Relaxed surfaces of MoV5N6 (P-62m)

Miller indices refer to the conventional cell with roughly a = 4.8 Å, c = 5.3 Å. A slab's termination, or an adsorbate's site, needn't be the most stable one. Unless it was free, the lattice is the bulk crystal's, which may come from another functional.

A (11-20) slab (5 Mo, 30 N and 25 V atoms), relaxed in r2SCAN with the first 24 atoms held:
60
Lattice="5.3213 0 0 0 8.2679 0 0 0 24.9347" pbc="T T F"
Mo 0 0 10.485
V 2.661 0 10.485
V 0 2.756 10.485
V 2.661 2.756 10.485
V 0 5.512 10.485
V 2.661 5.512 10.485
N 1.345 0 12.1
N 3.976 0 12.1
N 1.345 2.735 12.063
N 3.976 2.735 12.063
N 1.345 5.533 12.063
N 3.976 5.533 12.063
V 0 1.378 12.871
V 2.661 1.378 12.871
Mo 0 4.134 12.871
V 2.661 4.134 12.871
V 0 6.89 12.871
V 2.661 6.89 12.871
N 1.345 1.399 14.45
N 3.976 1.399 14.45
N 1.345 4.134 14.487
N 3.976 4.134 14.487
N 1.345 6.869 14.45
N 3.976 6.869 14.45
N 1.346 2.739 7.439
N 3.975 2.739 7.439
N 1.346 5.529 7.439
N 3.975 5.529 7.439
N 1.329 0 7.472
N 3.992 0 7.472
V 0 1.359 8.058
V 2.661 1.371 8.066
Mo 0 4.134 8.057
V 2.661 4.134 8.064
V 0 6.909 8.058
V 2.661 6.897 8.066
N 1.346 1.396 9.692
N 3.975 1.396 9.692
N 1.334 4.134 9.722
N 3.987 4.134 9.722
N 1.346 6.872 9.692
N 3.975 6.872 9.692
V 2.661 2.759 15.244
V 2.661 5.509 15.244
Mo 0 0 15.251
V 2.661 0 15.255
V 0 2.757 15.265
V 0 5.511 15.265
N 1.345 0 16.922
N 3.977 0 16.922
N 1.339 2.73 16.855
N 3.982 2.73 16.855
N 1.339 5.538 16.855
N 3.982 5.538 16.855
V 2.661 4.134 17.537
V 0 1.371 17.573
V 2.661 1.403 17.561
V 0 6.897 17.573
V 2.661 6.865 17.561
Mo 0 4.134 17.66

A (11-21) slab (5 Mo, 30 N and 25 V atoms), relaxed in r2SCAN with the first 24 atoms held:
60
Lattice="7.1486 0 0 2.3674 6.7452 0 0 0 24.5783" pbc="T T F"
N 4.447 1.437 10.568
N 2.829 3.72 10.568
N 8.384 5.943 10.602
Mo 2.367 1.678 10.755
V 7.922 3.926 10.755
V 6.328 6.175 10.755
N 6.406 2.826 11.645
N 4.788 5.109 11.645
N 0.827 0.586 11.679
V 5.942 0.834 11.844
V 4.348 3.082 11.844
V 2.754 5.33 11.844
N 8.408 4.245 12.746
N 6.79 6.528 12.746
N 2.829 2.005 12.78
V 7.922 2.237 12.933
Mo 6.328 4.486 12.933
V 4.735 6.734 12.933
N 6.382 1.171 13.823
N 3.219 5.634 13.823
N 4.788 3.394 13.857
V 4.348 1.393 14.022
V 2.754 3.641 14.022
V 8.309 5.89 14.022
N 7.82 3.837 7.431
N 6.21 6.108 7.431
N 2.288 1.622 7.48
V 7.565 1.966 7.629
V 5.926 4.2 7.634
V 4.36 6.487 7.629
N 6.049 0.927 8.393
N 4.447 3.153 8.411
N 2.878 5.4 8.393
V 3.96 1.133 8.515
V 2.381 3.361 8.515
Mo 7.922 5.615 8.5
N 2.436 0.011 9.518
N 0.817 2.295 9.518
N 6.387 4.527 9.539
V 0.36 0.256 9.695
V 5.917 2.507 9.691
V 4.325 4.753 9.691
N 2.866 0.319 14.907
N 1.25 2.599 14.907
N 6.808 4.826 14.942
Mo 0.776 0.55 15.107
V 6.328 2.798 15.107
V 4.736 5.044 15.107
N 4.784 1.677 16.063
N 3.166 3.959 16.063
V 2.754 1.952 16.212
V 8.295 4.198 16.184
N 8.723 6.183 16.189
V 6.708 6.436 16.184
N 6.807 3.114 17.018
N 5.193 5.392 17.018
N 1.264 0.896 17.082
V 6.474 1.237 17.175
Mo 4.815 3.413 17.245
V 3.311 5.699 17.175

A (11-22) slab (6 Mo, 36 N and 30 V atoms), relaxed in r2SCAN with the first 24 atoms held:
72
Lattice="7.1486 0 0 0 8.2679 0 0 0 23.7873" pbc="T T F"
Mo 0.774 0 10.843
V 4.348 1.378 10.843
V 0.774 2.756 10.843
V 4.348 4.134 10.843
V 0.774 5.512 10.843
V 4.348 6.89 10.843
N 5.842 0 11.148
N 2.314 1.399 11.14
N 5.867 2.735 11.121
N 5.867 5.533 11.121
N 2.314 6.869 11.14
N 2.29 4.134 11.167
V 2.754 0 12.62
V 6.328 1.378 12.62
V 2.754 2.756 12.62
Mo 6.328 4.134 12.62
V 2.754 5.512 12.62
V 6.328 6.89 12.62
N 0.696 0 12.944
N 4.273 1.399 12.897
N 0.72 2.735 12.917
N 4.249 4.134 12.925
N 0.72 5.533 12.917
N 4.273 6.869 12.897
Mo 3.961 0 7.314
V 0.385 1.371 7.375
V 3.977 2.741 7.372
V 0.339 4.134 7.372
V 3.977 5.527 7.372
V 0.385 6.897 7.375
N 1.897 0 7.619
N 5.545 1.391 7.593
N 1.928 2.729 7.555
N 5.505 4.134 7.574
N 1.928 5.539 7.555
N 5.545 6.877 7.593
V 5.926 0 9.057
V 2.359 1.372 9.053
V 5.928 2.753 9.057
Mo 2.353 4.134 9.052
V 5.928 5.515 9.057
V 2.359 6.896 9.053
N 0.321 1.399 9.349
N 0.321 6.869 9.349
N 3.888 0 9.365
N 3.919 2.735 9.355
N 0.29 4.134 9.374
N 3.919 5.533 9.355
Mo 4.732 0 14.422
V 1.161 1.377 14.413
V 4.731 2.757 14.421
V 1.166 4.134 14.42
V 4.731 5.511 14.421
V 1.161 6.891 14.413
N 2.66 0 14.689
N 6.28 1.399 14.678
N 2.691 2.736 14.675
N 6.258 4.134 14.704
N 2.691 5.532 14.675
N 6.28 6.869 14.678
V 6.824 0 16.13
V 3.177 1.39 16.127
V 6.781 2.752 16.109
V 6.781 5.516 16.109
V 3.177 6.878 16.127
Mo 3.194 4.134 16.172
N 4.541 0 16.448
N 1.006 1.383 16.398
N 4.617 2.728 16.413
N 0.984 4.134 16.401
N 4.617 5.54 16.413
N 1.006 6.885 16.398

A (10-10) slab (3 Mo, 18 N and 15 V atoms), relaxed in r2SCAN with the first 12 atoms held:
36
Lattice="4.7735 0 0 0 5.3213 0 0 0 25.6039" pbc="T T F"
Mo 2.387 0 11.424
N 4.002 1.345 11.424
V 2.387 2.661 11.424
N 4.002 3.976 11.424
V 0 0 12.802
N 1.579 1.345 12.823
V 0 2.661 12.802
N 1.579 3.976 12.823
V 2.387 0 14.18
N 3.966 1.345 14.159
V 2.387 2.661 14.18
N 3.966 3.976 14.159
Mo 0.084 0 7.359
N 1.522 1.347 7.386
V 0.131 2.661 7.418
N 1.522 3.975 7.386
V 2.39 0 8.644
N 3.952 1.342 8.678
V 2.38 2.661 8.653
N 3.952 3.979 8.678
V 4.766 0 10.04
N 1.582 1.347 10.04
N 1.582 3.974 10.04
V 0 2.661 10.05
N 1.618 1.345 15.545
N 1.618 3.976 15.545
Mo 4.771 0 15.555
V 0 2.661 15.555
V 2.385 0 16.966
N 3.95 1.341 16.981
V 2.382 2.661 16.954
N 3.95 3.98 16.981
V 0.138 0 18.202
N 1.491 1.329 18.197
V 0.141 2.661 18.181
N 1.491 3.993 18.197

A (10-11) slab (4 Mo, 24 N and 20 V atoms), relaxed in r2SCAN with the first 18 atoms held:
48
Lattice="4.7735 0 0 2.3867 6.7384 0 0 0 27.3407" pbc="T T F"
N 4.002 0.604 11.362
V 2.387 5.458 11.643
N 1.579 3.587 11.907
Mo 2.387 1.666 12.187
N 3.966 6.484 12.467
V 4.773 4.613 12.731
N 4.002 2.728 13.012
V 4.773 0.821 13.275
N 6.352 5.665 13.521
V 2.387 3.767 13.819
N 1.579 1.87 14.117
V 4.773 6.714 14.363
N 4.002 4.806 14.626
V 4.773 2.922 14.907
N 3.966 1.05 15.172
Mo 2.387 5.868 15.451
N 1.579 3.948 15.731
V 2.387 2.076 15.996
V 4.9 1.896 7.458
N 4.035 0.258 7.59
V 2.396 5.092 7.919
N 1.594 3.215 8.056
V 2.391 1.2 8.394
N 3.976 6.129 8.713
Mo 4.778 4.207 8.914
N 3.982 2.303 9.185
V 4.792 0.397 9.485
N 6.407 5.256 9.732
V 2.384 3.352 9.976
N 1.597 1.467 10.262
V 4.762 6.291 10.557
N 3.969 4.398 10.853
V 4.775 2.512 11.093
N 1.618 0.178 16.261
V 4.76 5.027 16.545
N 3.973 3.128 16.783
V 4.764 1.236 17.099
N 6.364 6.065 17.395
V 2.397 4.181 17.649
N 1.633 2.271 17.868
V 2.408 0.37 18.201
N 3.943 5.223 18.348
Mo 4.798 3.382 18.721
N 3.98 1.402 18.911
V 2.53 6.353 19.259
N 1.683 4.224 19.569
V 2.357 2.44 19.688
N 1.557 0.657 19.907

A (21-30) slab (7 Mo, 42 N and 35 V atoms), relaxed in r2SCAN with the first 32 atoms held:
84
Lattice="5.3213 0 0 0 12.6294 0 0 0 25.5254" pbc="T T F"
Mo 0 9.021 10.944
V 2.661 9.021 10.944
N 1.345 4.816 10.968
N 3.976 4.816 10.968
N 1.345 2.123 11.449
N 3.976 2.123 11.449
V 0 6.315 11.465
V 2.661 6.315 11.465
V 0 3.608 11.985
V 2.661 3.608 11.985
N 1.345 12.005 11.977
N 3.976 12.005 11.977
Mo 0 0.902 12.506
V 2.661 0.902 12.506
N 1.345 9.326 12.53
N 3.976 9.326 12.53
N 1.345 6.634 13.011
N 3.976 6.634 13.011
V 0 10.825 13.027
V 2.661 10.825 13.027
N 1.345 3.886 13.54
N 3.976 3.886 13.54
V 0 8.119 13.548
V 2.661 8.119 13.548
N 1.345 1.207 14.093
N 3.976 1.207 14.093
Mo 0 5.413 14.069
V 2.661 5.413 14.069
V 0 2.706 14.59
V 2.661 2.706 14.59
N 1.345 11.144 14.574
N 3.976 11.144 14.574
N 1.347 11.109 7.452
N 3.974 11.109 7.452
Mo 0 12.476 7.841
V 2.661 12.395 7.888
N 1.326 8.424 7.987
N 3.995 8.424 7.987
V 0 9.808 8.316
V 2.661 9.815 8.335
N 1.346 5.755 8.469
N 3.975 5.755 8.469
V 0 7.192 8.84
V 2.661 7.185 8.846
N 1.345 3.021 8.973
N 3.976 3.021 8.973
Mo 0 4.51 9.346
N 1.335 0.327 9.383
N 3.986 0.327 9.383
V 2.661 4.516 9.352
V 0 1.849 9.885
V 2.661 1.869 9.874
N 1.348 10.232 9.91
N 3.973 10.232 9.91
N 1.344 7.491 10.437
N 3.977 7.491 10.437
V 0 11.742 10.412
V 2.661 11.733 10.417
V 0 0.009 15.117
V 2.661 0.005 15.1
N 1.344 8.395 15.096
N 3.977 8.395 15.096
Mo 0 9.931 15.617
V 2.661 9.929 15.615
N 1.342 5.714 15.719
N 3.98 5.714 15.719
N 1.336 3.023 16.125
N 3.985 3.023 16.125
V 0 7.224 16.206
V 2.661 7.233 16.199
V 2.661 4.429 16.572
V 0 4.451 16.589
N 1.34 0.297 16.684
N 3.981 0.297 16.684
V 2.661 1.812 17.108
Mo 0 1.83 17.213
N 1.337 10.28 17.253
N 3.984 10.28 17.253
V 0 11.734 17.636
V 2.661 11.734 17.61
N 1.33 7.705 17.663
N 3.992 7.705 17.663
V 0 8.991 18.093
V 2.661 9.003 18.072

A (21-31) slab (7 Mo, 42 N and 35 V atoms), relaxed in r2SCAN with the first 32 atoms held:
84
Lattice="7.1486 0 0 -0.8201 9.7981 0 0 0 24.9612" pbc="T T F"
N 6.017 1.816 10.539
V 3.961 2.059 10.675
N 6.382 5.584 10.819
V 4.348 5.862 10.925
N -0.334 9.389 11.046
Mo 4.735 9.665 11.175
N 0.827 3.409 11.28
V 5.942 3.67 11.425
N 1.235 7.212 11.577
V 6.328 7.472 11.674
N 2.445 1.184 11.788
V 0.387 1.477 11.924
N 2.829 5.038 12.038
V 0.774 5.28 12.174
N 3.194 8.805 12.318
V 1.16 9.083 12.424
N 4.447 2.812 12.545
Mo 2.367 3.088 12.674
N 4.788 6.631 12.779
V 2.754 6.891 12.924
N 6.017 0.636 13.076
V 3.961 0.896 13.174
N 6.406 4.405 13.287
V 4.348 4.699 13.423
N -0.358 8.259 13.537
V 4.735 8.502 13.673
N 0.827 2.229 13.817
V 5.942 2.507 13.923
N 1.26 6.034 14.045
Mo 6.328 6.31 14.173
N 2.421 0.054 14.279
V 0.387 0.315 14.423
N 3.877 1.278 7.435
V 2.012 1.467 7.604
N 4.292 5.139 7.667
V 2.456 5.341 7.801
N 4.673 8.881 7.952
V 2.773 9.216 8.046
N 6.002 2.933 8.14
Mo 4.003 3.175 8.201
N 6.334 6.742 8.388
V 4.416 6.994 8.467
N 0.471 0.768 8.578
V 5.566 0.986 8.626
N 0.897 4.58 8.802
V 5.944 4.825 8.877
N 1.285 8.429 9.062
V 6.328 8.634 9.112
N 2.419 2.376 9.324
V 0.353 2.652 9.392
N 2.849 6.185 9.541
Mo 0.756 6.466 9.644
N 4.016 0.189 9.82
V 1.958 0.445 9.948
N 4.422 3.985 10.09
V 2.354 4.259 10.172
N 4.824 7.759 10.316
V 2.737 8.055 10.445
N 2.825 3.862 14.56
V 0.768 4.127 14.667
N 3.23 7.629 14.765
V 1.154 7.927 14.921
N 4.434 1.684 15.002
V 2.353 1.934 15.166
N 4.793 5.411 15.328
V 2.767 5.716 15.421
N 5.213 9.225 15.563
Mo 3.153 9.526 15.704
N 6.369 3.262 15.823
V 4.334 3.513 15.9
N -0.394 7.082 16.153
V 4.702 7.307 16.178
N 0.854 1.068 16.337
V 5.94 1.341 16.44
N 1.154 4.944 16.487
V 6.404 5.151 16.589
N 1.504 8.722 16.841
V -0.389 8.986 16.817
N 2.808 2.7 16.948
Mo 0.822 3.011 17.139
N 3.28 6.558 17.199
V 1.512 6.796 17.25
N 4.483 0.668 17.463
V 2.631 0.895 17.518
